Relaxed surfaces of RbSbO3 (R-3)

Miller indices refer to the conventional cell with roughly a = 5.4 Å, c = 19.2 Å. A slab's termination, or an adsorbate's site, needn't be the most stable one. Unless it was free, the lattice is the bulk crystal's, which may come from another functional.

A (0001) slab (12 O, 4 Rb and 4 Sb atoms), relaxed in r2SCAN+rVV10:
20
Lattice="5.4204 0 0 -2.7102 4.6942 0 0 0 27.7258" pbc="T T F"
Rb 0 0 8.037
O 2.177 0.007 9.51
O 4.326 1.882 9.51
O 1.627 2.805 9.51
Sb 0 3.129 10.63
Sb 2.71 1.565 10.666
O 1.082 1.893 11.792
O -1.612 2.811 11.792
O 0.53 4.685 11.792
Rb 0 0 13.359
Rb 0 3.129 14.366
O 1.612 0.319 15.934
O 4.339 1.236 15.934
O 2.181 3.139 15.934
Sb 0 0 17.096
Sb 2.71 1.565 17.059
O 3.793 0.324 18.215
O 1.094 1.247 18.215
O 3.243 3.123 18.215
Rb 0 3.129 19.689
